Relaxed structures from a DFT study of TiSi2 (Fddd); C54 structure, axes b < a < c, in uniaxial strain normal to (001)

They can include metastable forms, forms that only their symmetry keeps from distorting, and reference structures, such as a clean host or a free molecule. Many lattices were held, and may come from another functional.

The crystal (TiSi2), relaxed in r2SCAN with its uniaxial tensile strain held at 1.2% and no other strain:
{"group": "Fddd", "origin": 2, "cell": {"a": 4.782, "b": 8.234, "c": 8.617}, "sites": [["Si", "16f", 0.125, 0.2872, 0.125], ["Ti", "8b", 0.125, 0.125, 0.625]]}

The crystal (TiSi2), relaxed in r2SCAN with its uniaxial tensile strain held at 3% and no other strain:
{"group": "Fddd", "origin": 2, "cell": {"a": 4.782, "b": 8.234, "c": 8.77}, "sites": [["Si", "16f", 0.125, 0.2865, 0.125], ["Ti", "8b", 0.125, 0.125, 0.625]]}

The crystal (TiSi2), relaxed in r2SCAN with its uniaxial tensile strain held at 6% and no other strain:
{"group": "Fddd", "origin": 2, "cell": {"a": 4.782, "b": 8.234, "c": 9.025}, "sites": [["Si", "16f", 0.125, 0.2847, 0.125], ["Ti", "8b", 0.125, 0.125, 0.625]]}

The crystal (TiSi2), relaxed in r2SCAN with its uniaxial tensile strain held at 9% and no other strain:
{"group": "Fddd", "origin": 2, "cell": {"a": 4.782, "b": 8.234, "c": 9.281}, "sites": [["Si", "16f", 0.125, 0.2833, 0.125], ["Ti", "8b", 0.125, 0.125, 0.625]]}

The crystal (TiSi2), relaxed in r2SCAN with its uniaxial tensile strain held at 12% and no other strain:
{"group": "Fddd", "origin": 2, "cell": {"a": 4.782, "b": 8.234, "c": 9.536}, "sites": [["Si", "16f", 0.125, 0.2821, 0.125], ["Ti", "8b", 0.125, 0.125, 0.625]]}

The crystal (TiSi2), relaxed in r2SCAN with its uniaxial tensile strain held at 15% and no other strain:
{"group": "Fddd", "origin": 2, "cell": {"a": 4.782, "b": 8.234, "c": 9.792}, "sites": [["Si", "16f", 0.125, 0.2804, 0.125], ["Ti", "8b", 0.125, 0.125, 0.625]]}

The crystal (TiSi2), relaxed in r2SCAN with its uniaxial tensile strain held at 18% and no other strain:
{"group": "Fddd", "origin": 2, "cell": {"a": 4.782, "b": 8.234, "c": 10.047}, "sites": [["Si", "16f", 0.125, 0.28, 0.125], ["Ti", "8b", 0.125, 0.125, 0.625]]}

The crystal (TiSi2), relaxed in r2SCAN with its uniaxial tensile strain held at 24% and no other strain:
{"group": "Fddd", "origin": 2, "cell": {"a": 4.782, "b": 8.234, "c": 10.558}, "sites": [["Si", "16f", 0.125, 0.2799, 0.125], ["Ti", "8b", 0.125, 0.125, 0.625]]}

The crystal (TiSi2), relaxed in r2SCAN with its uniaxial tensile strain held at 27% and no other strain:
{"group": "Fddd", "origin": 2, "cell": {"a": 4.782, "b": 8.234, "c": 10.813}, "sites": [["Si", "16f", 0.125, 0.2802, 0.125], ["Ti", "8b", 0.125, 0.125, 0.625]]}

The crystal (TiSi2), relaxed in r2SCAN with its uniaxial tensile strain held at 21% and no other strain:
{"group": "Fddd", "origin": 2, "cell": {"a": 4.782, "b": 8.234, "c": 10.302}, "sites": [["Si", "16f", 0.125, 0.2801, 0.125], ["Ti", "8b", 0.125, 0.125, 0.625]]}

The crystal (TiSi2), relaxed in PBEsol with its uniaxial tensile strain held at 1.2% and no other strain:
{"group": "Fddd", "origin": 2, "cell": {"a": 4.764, "b": 8.185, "c": 8.601}, "sites": [["Si", "16f", 0.125, 0.2884, 0.125], ["Ti", "8b", 0.125, 0.125, 0.625]]}

The crystal (TiSi2), relaxed in PBEsol with its uniaxial tensile strain held at 3% and no other strain:
{"group": "Fddd", "origin": 2, "cell": {"a": 4.764, "b": 8.185, "c": 8.754}, "sites": [["Si", "16f", 0.125, 0.2879, 0.125], ["Ti", "8b", 0.125, 0.125, 0.625]]}

The crystal (TiSi2), relaxed in PBEsol with its uniaxial tensile strain held at 6% and no other strain:
{"group": "Fddd", "origin": 2, "cell": {"a": 4.764, "b": 8.185, "c": 9.009}, "sites": [["Si", "16f", 0.125, 0.2864, 0.125], ["Ti", "8b", 0.125, 0.125, 0.625]]}

The crystal (TiSi2), relaxed in PBEsol with its uniaxial tensile strain held at 9% and no other strain:
{"group": "Fddd", "origin": 2, "cell": {"a": 4.764, "b": 8.185, "c": 9.264}, "sites": [["Si", "16f", 0.125, 0.2846, 0.125], ["Ti", "8b", 0.125, 0.125, 0.625]]}

The crystal (TiSi2), relaxed in PBEsol with its uniaxial tensile strain held at 12% and no other strain:
{"group": "Fddd", "origin": 2, "cell": {"a": 4.764, "b": 8.185, "c": 9.519}, "sites": [["Si", "16f", 0.125, 0.284, 0.125], ["Ti", "8b", 0.125, 0.125, 0.625]]}

The crystal (TiSi2), relaxed in PBEsol with its uniaxial tensile strain held at 15% and no other strain:
{"group": "Fddd", "origin": 2, "cell": {"a": 4.764, "b": 8.185, "c": 9.774}, "sites": [["Si", "16f", 0.125, 0.2826, 0.125], ["Ti", "8b", 0.125, 0.125, 0.625]]}

The crystal (TiSi2), relaxed in PBEsol with its uniaxial tensile strain held at 18% and no other strain:
{"group": "Fddd", "origin": 2, "cell": {"a": 4.764, "b": 8.185, "c": 10.029}, "sites": [["Si", "16f", 0.125, 0.2821, 0.125], ["Ti", "8b", 0.125, 0.125, 0.625]]}

The crystal (TiSi2), relaxed in PBEsol with its uniaxial tensile strain held at 21% and no other strain:
{"group": "Fddd", "origin": 2, "cell": {"a": 4.764, "b": 8.185, "c": 10.284}, "sites": [["Si", "16f", 0.125, 0.282, 0.125], ["Ti", "8b", 0.125, 0.125, 0.625]]}

The crystal (TiSi2), relaxed in PBEsol with its uniaxial tensile strain held at 27% and no other strain:
{"group": "Fddd", "origin": 2, "cell": {"a": 4.764, "b": 8.185, "c": 10.794}, "sites": [["Si", "16f", 0.125, 0.2829, 0.125], ["Ti", "8b", 0.125, 0.125, 0.625]]}

The crystal (TiSi2), relaxed in PBEsol with its uniaxial tensile strain held at 30% and no other strain:
{"group": "Fddd", "origin": 2, "cell": {"a": 4.764, "b": 8.185, "c": 11.049}, "sites": [["Si", "16f", 0.125, 0.2837, 0.125], ["Ti", "8b", 0.125, 0.125, 0.625]]}

The crystal (TiSi2), relaxed in PBEsol with its uniaxial tensile strain held at 24% and no other strain:
{"group": "Fddd", "origin": 2, "cell": {"a": 4.764, "b": 8.185, "c": 10.539}, "sites": [["Si", "16f", 0.125, 0.2825, 0.125], ["Ti", "8b", 0.125, 0.125, 0.625]]}

The crystal (TiSi2), relaxed in RPBE with its uniaxial tensile strain held at 1.2% and no other strain:
{"group": "Fddd", "origin": 2, "cell": {"a": 4.834, "b": 8.318, "c": 8.704}, "sites": [["Si", "16f", 0.125, 0.2872, 0.125], ["Ti", "8b", 0.125, 0.125, 0.625]]}

The crystal (TiSi2), relaxed in RPBE with its uniaxial tensile strain held at 3% and no other strain:
{"group": "Fddd", "origin": 2, "cell": {"a": 4.834, "b": 8.318, "c": 8.859}, "sites": [["Si", "16f", 0.125, 0.2866, 0.125], ["Ti", "8b", 0.125, 0.125, 0.625]]}

The crystal (TiSi2), relaxed in RPBE with its uniaxial tensile strain held at 6% and no other strain:
{"group": "Fddd", "origin": 2, "cell": {"a": 4.834, "b": 8.318, "c": 9.117}, "sites": [["Si", "16f", 0.125, 0.2849, 0.125], ["Ti", "8b", 0.125, 0.125, 0.625]]}

The crystal (TiSi2), relaxed in RPBE with its uniaxial tensile strain held at 9% and no other strain:
{"group": "Fddd", "origin": 2, "cell": {"a": 4.834, "b": 8.318, "c": 9.375}, "sites": [["Si", "16f", 0.125, 0.2835, 0.125], ["Ti", "8b", 0.125, 0.125, 0.625]]}

The crystal (TiSi2), relaxed in RPBE with its uniaxial tensile strain held at 12% and no other strain:
{"group": "Fddd", "origin": 2, "cell": {"a": 4.834, "b": 8.318, "c": 9.633}, "sites": [["Si", "16f", 0.125, 0.2823, 0.125], ["Ti", "8b", 0.125, 0.125, 0.625]]}

The crystal (TiSi2), relaxed in RPBE with its uniaxial tensile strain held at 15% and no other strain:
{"group": "Fddd", "origin": 2, "cell": {"a": 4.834, "b": 8.318, "c": 9.891}, "sites": [["Si", "16f", 0.125, 0.2808, 0.125], ["Ti", "8b", 0.125, 0.125, 0.625]]}

The crystal (TiSi2), relaxed in RPBE with its uniaxial tensile strain held at 18% and no other strain:
{"group": "Fddd", "origin": 2, "cell": {"a": 4.834, "b": 8.318, "c": 10.149}, "sites": [["Si", "16f", 0.125, 0.2806, 0.125], ["Ti", "8b", 0.125, 0.125, 0.625]]}

The crystal (TiSi2), relaxed in RPBE with its uniaxial tensile strain held at 24% and no other strain:
{"group": "Fddd", "origin": 2, "cell": {"a": 4.834, "b": 8.318, "c": 10.666}, "sites": [["Si", "16f", 0.125, 0.2806, 0.125], ["Ti", "8b", 0.125, 0.125, 0.625]]}

The crystal (TiSi2), relaxed in RPBE with its uniaxial tensile strain held at 27% and no other strain:
{"group": "Fddd", "origin": 2, "cell": {"a": 4.834, "b": 8.318, "c": 10.924}, "sites": [["Si", "16f", 0.125, 0.2809, 0.125], ["Ti", "8b", 0.125, 0.125, 0.625]]}

The crystal (TiSi2), relaxed in RPBE with its uniaxial tensile strain held at 21% and no other strain:
{"group": "Fddd", "origin": 2, "cell": {"a": 4.834, "b": 8.318, "c": 10.408}, "sites": [["Si", "16f", 0.125, 0.2807, 0.125], ["Ti", "8b", 0.125, 0.125, 0.625]]}
